Relaxed surfaces of CuPd2Al4 (R-3m)

Miller indices refer to the conventional cell with roughly a = 4.2 Å, c = 20.5 Å. A slab's termination, or an adsorbate's site, needn't be the most stable one. Unless it was free, the lattice is the bulk crystal's, which may come from another functional.

A (01-15) slab (16 Al, 4 Cu and 8 Pd atoms), relaxed in r2SCAN+rVV10:
28
Lattice="4.211 0 0 2.1055 9.1349 0 0 0 24.3975" pbc="T T F"
Pd 2.096 0.249 7.632
Al 4.203 1.605 7.599
Al 2.097 7.977 7.642
Cu 4.204 6.697 8.228
Al 2.099 5.237 8.316
Pd 4.204 3.893 8.748
Al 2.099 2.397 9.06
Al 4.215 8.643 9.968
Pd 2.107 7.138 10.162
Al 4.211 5.771 10.569
Cu 2.104 4.279 10.877
Al 4.21 2.769 11.018
Pd 2.104 1.473 11.555
Al 2.105 9.043 11.824
Al 2.106 6.229 12.574
Pd 4.212 4.665 12.843
Al 2.106 3.369 13.38
Cu 4.213 1.859 13.521
Al 2.106 0.367 13.829
Pd 2.104 8.134 14.235
Al 4.207 6.629 14.429
Al 4.217 3.741 15.338
Pd 2.113 2.244 15.649
Al 4.218 0.9 16.081
Cu 4.218 8.575 16.169
Al 2.113 4.533 16.798
Pd 4.22 5.889 16.766
Al 2.114 7.296 16.755

A (01-15) slab with Al4Cu3 beyond the crystal's formula (32 Al, 10 Cu and 14 Pd atoms), relaxed in r2SCAN+rVV10:
56
Lattice="4.211 0 0 0 18.2698 0 0 0 24.3975" pbc="T T F"
Al 0 1.53 7.626
Al 2.106 7.97 7.635
Pd 0 9.384 7.618
Al 2.106 10.742 7.598
Cu 2.106 0.189 7.684
Al 0 17.131 7.682
Cu 0 6.683 8.207
Cu 2.106 15.887 8.245
Al 2.106 5.217 8.327
Al 0 14.393 8.334
Pd 0 3.826 8.731
Pd 2.106 13.032 8.76
Al 2.106 2.351 9.05
Al 0 11.537 9.053
Al 0 8.635 9.953
Al 2.106 17.774 10.02
Pd 2.106 7.138 10.146
Pd 0 16.296 10.185
Al 0 5.74 10.524
Al 2.106 14.904 10.569
Cu 2.106 4.255 10.863
Cu 0 13.411 10.879
Al 0 2.755 11.021
Al 2.106 11.902 11.02
Pd 2.106 1.475 11.577
Pd 0 10.603 11.554
Al 2.106 9.045 11.81
Al 0 18.186 11.862
Al 2.106 6.221 12.535
Al 0 15.362 12.588
Pd 0 4.663 12.821
Pd 2.106 13.804 12.844
Al 2.106 3.382 13.376
Al 0 12.506 13.377
Cu 0 1.883 13.535
Cu 2.106 10.996 13.518
Al 0 9.503 13.828
Al 2.106 0.397 13.873
Pd 2.106 8.112 14.212
Pd 0 17.269 14.252
Al 0 6.633 14.377
Al 2.106 15.772 14.444
Al 0 3.787 15.348
Al 2.106 12.87 15.345
Pd 0 11.375 15.638
Pd 2.106 2.311 15.666
Al 0 0.921 16.071
Al 2.106 10.014 16.064
Cu 0 8.52 16.153
Cu 2.106 17.724 16.19
Cu 0 5.948 16.713
Al 2.106 7.276 16.716
Al 2.106 4.608 16.771
Al 0 13.665 16.8
Pd 2.106 15.023 16.78
Al 0 16.437 16.763

A (01-15) slab with Al4Cu3 beyond the crystal's formula (32 Al, 10 Cu and 14 Pd atoms), relaxed in r2SCAN+rVV10:
56
Lattice="8.422 0 0 2.1055 9.1349 0 0 0 24.3975" pbc="T T F"
Pd 6.31 0.234 7.638
Al 4.18 1.562 7.609
Al 8.44 1.563 7.611
Cu 2.099 0.195 7.667
Al 2.113 7.986 7.654
Al 6.297 7.985 7.654
Cu 4.206 6.742 8.239
Cu 8.417 6.684 8.208
Al 2.104 5.242 8.317
Al 6.305 5.236 8.333
Pd 4.192 3.86 8.735
Pd 8.423 3.862 8.729
Al 6.31 2.384 9.045
Al 2.098 2.363 9.064
Al 4.209 8.638 10.002
Al 8.42 8.638 9.975
Pd 2.107 7.148 10.164
Pd 6.311 7.154 10.164
Al 4.21 5.746 10.546
Al 8.418 5.756 10.54
Cu 2.104 4.272 10.879
Cu 6.315 4.266 10.87
Al 4.211 2.764 11.016
Al 8.417 2.765 11.01
Pd 2.1 1.478 11.573
Pd 6.314 1.473 11.562
Al 2.096 9.047 11.836
Al 6.321 9.05 11.84
Al 2.115 6.225 12.562
Al 6.312 6.222 12.558
Pd 4.213 4.665 12.835
Pd 8.428 4.659 12.825
Al 2.11 3.372 13.388
Al 6.317 3.373 13.382
Cu 4.213 1.871 13.528
Cu 8.423 1.865 13.519
Al 2.109 0.381 13.858
Al 6.317 0.391 13.852
Pd 2.104 8.124 14.234
Pd 6.322 8.118 14.234
Al 4.213 6.635 14.423
Al 8.424 6.634 14.395
Al 8.429 3.774 15.333
Al 4.218 3.753 15.353
Pd 2.105 2.275 15.669
Pd 6.336 2.277 15.663
Al 4.223 0.902 16.064
Al 8.423 0.896 16.08
Cu 8.427 8.53 16.159
Cu 4.216 8.589 16.19
Cu 8.429 5.943 16.73
Al 2.098 7.287 16.744
Al 6.336 7.288 16.743
Al 2.088 4.575 16.787
Al 6.348 4.575 16.788
Pd 4.217 5.904 16.76

A (01-15) slab with Al4Cu3 beyond the crystal's formula (16 Al, 6 Cu and 6 Pd atoms), relaxed in r2SCAN+rVV10:
28
Lattice="4.211 0 0 2.1055 9.1349 0 0 0 24.3975" pbc="T T F"
Al 4.203 1.534 7.612
Cu 2.097 0.191 7.673
Al 2.098 7.996 7.67
Cu 4.204 6.741 8.222
Al 2.097 5.243 8.333
Pd 4.2 3.834 8.721
Al 2.096 2.353 9.048
Al 4.208 8.63 10.006
Pd 2.102 7.16 10.165
Al 4.208 5.736 10.52
Cu 2.105 4.255 10.873
Al 4.208 2.762 11.019
Pd 2.1 1.469 11.575
Al 2.101 9.05 11.851
Al 2.11 6.222 12.547
Pd 4.216 4.669 12.822
Al 2.108 3.375 13.378
Cu 4.211 1.882 13.525
Al 2.108 0.401 13.877
Pd 2.109 8.113 14.232
Al 4.214 6.643 14.392
Al 4.22 3.785 15.35
Pd 2.117 2.303 15.676
Al 4.22 0.894 16.064
Cu 4.218 8.531 16.176
Cu 4.219 5.947 16.724
Al 2.113 7.276 16.727
Al 2.113 4.604 16.786

A (01-15) slab with Al2Cu3Pd2 beyond the crystal's formula (30 Al, 10 Cu and 16 Pd atoms), relaxed in r2SCAN+rVV10:
56
Lattice="8.422 0 0 2.1055 9.1349 0 0 0 24.3975" pbc="T T F"
Al 2.098 7.96 7.615
Pd 2.102 0.218 7.664
Pd 6.313 0.225 7.667
Al 4.206 1.576 7.673
Al 6.315 7.984 7.661
Cu 4.205 6.666 8.209
Cu 8.418 6.679 8.223
Al 2.11 5.248 8.343
Al 6.3 5.232 8.281
Pd 4.21 3.874 8.725
Pd 8.411 3.973 8.87
Al 2.022 2.414 8.966
Al 6.385 2.405 8.984
Cu 8.425 0.886 9.322
Al 4.276 8.589 9.97
Al 8.351 8.626 9.978
Pd 2.097 7.204 10.149
Pd 6.32 7.077 10.171
Al 4.181 5.751 10.555
Al 8.449 5.791 10.609
Cu 6.299 4.279 10.85
Cu 2.119 4.236 10.881
Al 4.198 2.736 10.98
Al 8.42 2.822 11.092
Pd 2.078 1.43 11.511
Pd 6.322 1.487 11.553
Al 6.316 9.046 11.811
Al 2.086 9.034 11.864
Al 2.125 6.238 12.534
Al 6.317 6.226 12.586
Pd 4.206 4.65 12.844
Pd 8.45 4.707 12.887
Al 2.108 3.316 13.305
Al 6.33 3.401 13.417
Cu 4.229 1.858 13.548
Cu 8.409 1.902 13.517
Al 2.078 0.347 13.789
Al 6.347 0.386 13.843
Pd 2.114 8.068 14.249
Pd 6.313 8.195 14.227
Al 4.282 6.646 14.42
Al 8.357 6.683 14.427
Cu 2.102 5.251 15.075
Al 4.142 3.732 15.413
Al 8.506 3.723 15.431
Pd 2.116 2.164 15.528
Pd 6.318 2.264 15.672
Al 4.227 0.905 16.116
Al 8.418 0.889 16.055
Cu 4.215 8.594 16.174
Cu 8.428 8.606 16.188
Al 6.321 4.561 16.724
Pd 4.214 5.912 16.73
Pd 8.425 5.919 16.734
Al 6.318 7.288 16.737
Al 2.113 7.312 16.782

A (01-15) slab with Al6Cu beyond the crystal's formula (34 Al, 8 Cu and 14 Pd atoms), relaxed in r2SCAN+rVV10:
56
Lattice="8.422 0 0 2.1055 9.1349 0 0 0 24.3975" pbc="T T F"
Al 2.097 0.127 7.179
Al 4.224 1.605 7.518
Al 8.386 1.607 7.499
Pd 6.305 0.235 7.654
Al 2.013 7.932 7.734
Al 6.39 7.924 7.734
Cu 8.414 6.597 8.207
Cu 4.201 6.765 8.182
Al 2.112 5.211 8.315
Al 6.289 5.2 8.339
Pd 4.178 3.818 8.739
Pd 8.428 3.821 8.701
Al 2.089 2.318 9.034
Al 6.309 2.357 9.063
Al 4.209 8.666 9.904
Al 8.418 8.584 9.982
Pd 2.114 7.111 10.197
Pd 6.299 7.122 10.203
Al 4.209 5.729 10.522
Al 8.417 5.719 10.538
Cu 2.111 4.274 10.888
Cu 6.307 4.271 10.869
Al 8.414 2.781 11.02
Al 4.212 2.773 11.053
Pd 6.321 1.443 11.535
Pd 2.091 1.474 11.549
Al 2.111 9.051 11.8
Al 6.301 9.064 11.805
Al 2.1 6.221 12.598
Al 6.332 6.208 12.592
Pd 8.437 4.663 12.849
Pd 4.207 4.694 12.862
Al 6.316 3.364 13.345
Al 2.114 3.356 13.378
Cu 4.221 1.866 13.528
Cu 8.416 1.864 13.51
Al 2.111 0.418 13.86
Al 6.319 0.408 13.875
Pd 6.334 8.15 14.195
Pd 2.097 8.161 14.201
Al 4.215 6.688 14.416
Al 8.424 6.606 14.493
Al 4.219 3.781 15.335
Al 8.438 3.819 15.364
Pd 2.1 2.316 15.697
Pd 6.35 2.32 15.659
Al 4.239 0.937 16.059
Al 8.415 0.926 16.082
Cu 8.432 8.507 16.215
Cu 4.219 8.675 16.19
Pd 4.222 5.903 16.743
Al 2.198 7.34 16.663
Al 6.243 7.348 16.664
Al 2.142 4.53 16.899
Al 6.303 4.532 16.879
Al 8.43 6.01 17.218

A (01-15) slab with Al2Cu3Pd2 beyond the crystal's formula (30 Al, 10 Cu and 16 Pd atoms), relaxed in r2SCAN+rVV10:
56
Lattice="4.211 0 0 0 18.2698 0 0 0 24.3975" pbc="T T F"
Pd 0 9.391 7.622
Al 2.106 10.745 7.563
Pd 2.106 0.232 7.722
Al 2.106 7.987 7.709
Al 0 17.163 7.719
Cu 2.106 15.771 8.19
Al 2.106 5.245 8.301
Cu 0 6.7 8.275
Al 0 14.361 8.281
Pd 2.106 13.011 8.745
Al 2.106 2.455 8.909
Pd 0 3.955 8.862
Al 0 11.521 9.044
Cu 0 1.021 9.332
Al 0 8.64 9.963
Al 2.106 17.652 9.963
Pd 2.106 7.106 10.188
Pd 0 16.223 10.184
Al 2.106 14.88 10.558
Al 0 5.769 10.656
Cu 2.106 4.287 10.817
Cu 0 13.389 10.881
Al 2.106 11.896 11.014
Al 0 2.854 11.145
Pd 2.106 1.424 11.396
Pd 0 10.608 11.555
Al 2.106 9.05 11.803
Al 0 18.178 11.807
Al 2.106 6.229 12.59
Al 0 15.357 12.595
Pd 2.106 13.8 12.842
Pd 0 4.713 13.002
Al 2.106 3.283 13.252
Al 0 12.511 13.384
Cu 2.106 11.018 13.517
Cu 0 1.85 13.581
Al 2.106 0.368 13.742
Al 0 9.527 13.839
Pd 2.106 8.184 14.214
Pd 0 17.301 14.209
Al 0 6.755 14.434
Al 2.106 15.767 14.435
Cu 2.106 5.116 15.066
Al 2.106 12.886 15.353
Pd 2.106 2.182 15.536
Al 0 3.682 15.488
Pd 0 11.396 15.652
Al 0 0.892 16.096
Al 2.106 10.046 16.116
Cu 2.106 17.708 16.123
Cu 0 8.636 16.208
Pd 0 5.905 16.675
Al 2.106 7.245 16.678
Al 0 16.42 16.689
Al 0 13.662 16.834
Pd 2.106 15.016 16.775

A (01-15) slab with Al8Pd4 beyond the crystal's formula (32 Al, 6 Cu and 16 Pd atoms), relaxed in r2SCAN+rVV10:
54
Lattice="4.211 0 0 0 18.2698 0 0 0 24.3975" pbc="T T F"
Pd 2.106 0.409 7.539
Al 0 1.731 7.458
Pd 0 9.352 7.635
Al 2.106 10.709 7.602
Al 2.106 7.953 7.705
Al 0 17.229 7.834
Al 2.106 5.258 8.347
Cu 0 6.681 8.253
Al 0 14.364 8.396
Pd 0 3.905 8.753
Pd 2.106 12.924 8.843
Al 2.106 2.408 9.072
Al 0 11.466 9.1
Al 2.106 17.773 9.843
Al 0 8.626 9.986
Pd 2.106 7.124 10.234
Pd 0 16.283 10.155
Al 2.106 14.938 10.404
Al 0 5.765 10.594
Cu 2.106 4.292 10.903
Cu 0 13.429 10.864
Al 0 2.789 11.021
Al 2.106 11.864 11.072
Pd 2.106 1.479 11.524
Pd 0 10.573 11.627
Al 0 18.21 11.748
Al 2.106 9.023 11.855
Al 0 15.384 12.543
Al 2.106 6.197 12.65
Pd 2.106 13.834 12.771
Pd 0 4.658 12.873
Al 0 12.544 13.326
Al 2.106 3.348 13.376
Cu 0 1.846 13.495
Cu 2.106 10.978 13.534
Al 2.106 0.372 13.804
Al 0 9.469 13.993
Pd 2.106 8.124 14.243
Pd 0 17.283 14.163
Al 2.106 15.781 14.411
Al 0 6.634 14.555
Al 0 3.729 15.325
Al 2.106 12.942 15.298
Pd 2.106 2.232 15.644
Pd 0 11.483 15.554
Al 2.106 10.043 16.001
Al 0 0.879 16.051
Cu 2.106 17.727 16.144
Al 2.106 7.178 16.564
Al 0 16.454 16.693
Al 0 13.698 16.796
Pd 2.106 15.055 16.763
Al 2.106 4.407 16.939
Pd 0 5.729 16.858

A (01-15) slab with Al18Pd8 beyond the crystal's formula (34 Al, 4 Cu and 16 Pd atoms), relaxed in r2SCAN+rVV10:
54
Lattice="8.422 0 0 2.1055 9.1349 0 0 0 25.9419" pbc="T T F"
Al 6.221 1.032 8.276
Pd 10.475 8.943 8.315
Al 2.121 0.971 8.368
Pd 6.287 8.628 8.397
Al 3.976 7.376 8.514
Al 6.272 5.974 8.568
Al 8.568 7.389 8.57
Al 4.007 4.648 9.104
Al 8.54 4.661 9.15
Pd 6.249 3.366 9.427
Pd 2.078 3.167 9.621
Al 8.348 1.815 9.82
Al 4.205 1.742 9.85
Al 2.098 8.054 10.651
Al 6.316 8.028 10.765
Pd 4.206 6.573 10.969
Pd 8.422 6.555 11.007
Al 2.103 5.226 11.229
Al 6.312 5.178 11.311
Cu 4.185 3.731 11.621
Cu 8.44 3.714 11.642
Al 6.293 2.228 11.734
Al 2.104 2.151 11.864
Pd 8.383 0.931 12.331
Pd 4.225 0.893 12.359
Al 4.18 8.479 12.586
Al 8.438 8.493 12.565
Al 8.406 5.637 13.377
Al 4.242 5.651 13.355
Pd 2.091 4.102 13.583
Pd 6.356 4.064 13.611
Al 4.212 2.844 14.078
Al 8.446 2.768 14.208
Cu 2.132 1.265 14.321
Cu 6.298 1.282 14.299
Al 2.11 8.952 14.631
Al 6.319 8.904 14.713
Pd 8.422 7.575 14.934
Pd 4.216 7.557 14.973
Al 2.106 6.102 15.176
Al 6.324 6.076 15.291
Al 6.391 3.181 16.122
Al 2.111 3.254 16.092
Pd 4.239 1.829 16.321
Pd 8.49 1.629 16.515
Al 2.31 0.347 16.838
Al 6.198 0.335 16.792
Al 8.276 6.741 17.372
Al 4.446 6.754 17.428
Al 2.15 8.157 17.374
Pd 2.135 5.502 17.545
Al 4.195 4.024 17.574
Pd 6.37 5.187 17.627
Al 8.517 3.963 17.666

A (01-15) slab with Al14Pd6 beyond the crystal's formula (18 Al, 1 Cu and 8 Pd atoms), relaxed in r2SCAN+rVV10:
27
Lattice="4.211 0 0 2.1055 9.1349 0 0 0 25.722" pbc="T T F"
Al 4.215 2.536 8.132
Pd 2.11 1.089 8.166
Al 4.214 7.34 8.174
Al 2.11 8.925 8.564
Pd 4.216 4.812 9.298
Al 2.11 6.161 9.306
Al 2.11 3.319 9.69
Al 2.112 0.454 10.517
Pd 2.11 8.126 11.02
Al 4.214 6.579 11.208
Al 4.216 3.813 11.685
Pd 2.109 2.436 12.135
Al 4.213 1.09 12.486
Cu 4.211 8.564 12.861
Al 2.103 6.903 13.236
Pd 4.207 5.557 13.587
Al 2.101 4.18 14.037
Al 2.103 1.414 14.514
Pd 2.101 9.002 14.702
Al 4.205 7.539 15.205
Al 4.207 4.673 16.032
Al 4.206 1.832 16.416
Pd 2.101 3.181 16.424
Al 2.101 8.203 17.158
Al 2.103 0.653 17.548
Al 2.101 5.457 17.59
Pd 4.207 6.904 17.556
